Relaxed structures from a DFT study of Al2O3 (R-3c)

They can include metastable forms and reference structures, such as a clean host or a free molecule. Learned potentials proposed many of the starting structures, and made any amorphous part.

A crystal (Al2O3), relaxed in rev-vdW-DF2:
{"group": "R-3c", "cell": {"a": 4.791, "c": 13.059}, "sites": [["Al", "12c", 0, 0, 0.1477], ["O", "18e", 0, 0.3062, 0.75]]}

A crystal (Al2O3), relaxed in rev-vdW-DF2:
{"group": "C2/m", "cell": {"a": 11.868, "b": 2.929, "c": 5.651, "beta": 104.03}, "sites": [["Al", "4i", 0.0905, 0, 0.7957], ["Al", "4i", 0.158, 0.5, 0.3168], ["O", "4i", 0.0049, 0.5, 0.743], ["O", "4i", 0.1611, 0, 0.1089], ["O", "4i", 0.1734, 0, 0.5665]]}

A crystal (Al2O3), relaxed in rev-vdW-DF2:
{"group": "Pna2_1", "cell": {"a": 4.867, "b": 8.363, "c": 8.987}, "sites": [["Al", "4a", 0.1736, 0.0307, 0.0062], ["Al", "4a", 0.1776, 0.3477, 0.207], ["Al", "4a", 0.1842, 0.6601, 0.0161], ["Al", "4a", 0.1867, 0.3463, 0.7945], ["O", "4a", 0.0192, 0.1685, 0.1474], ["O", "4a", 0.0208, 0.8245, 0.1351], ["O", "4a", 0.0213, 0.488, 0.6416], ["O", "4a", 0.1561, 0.6688, 0.3805], ["O", "4a", 0.1563, 0.3389, 0.406], ["O", "4a", 0.1563, 0.9992, 0.4116]]}
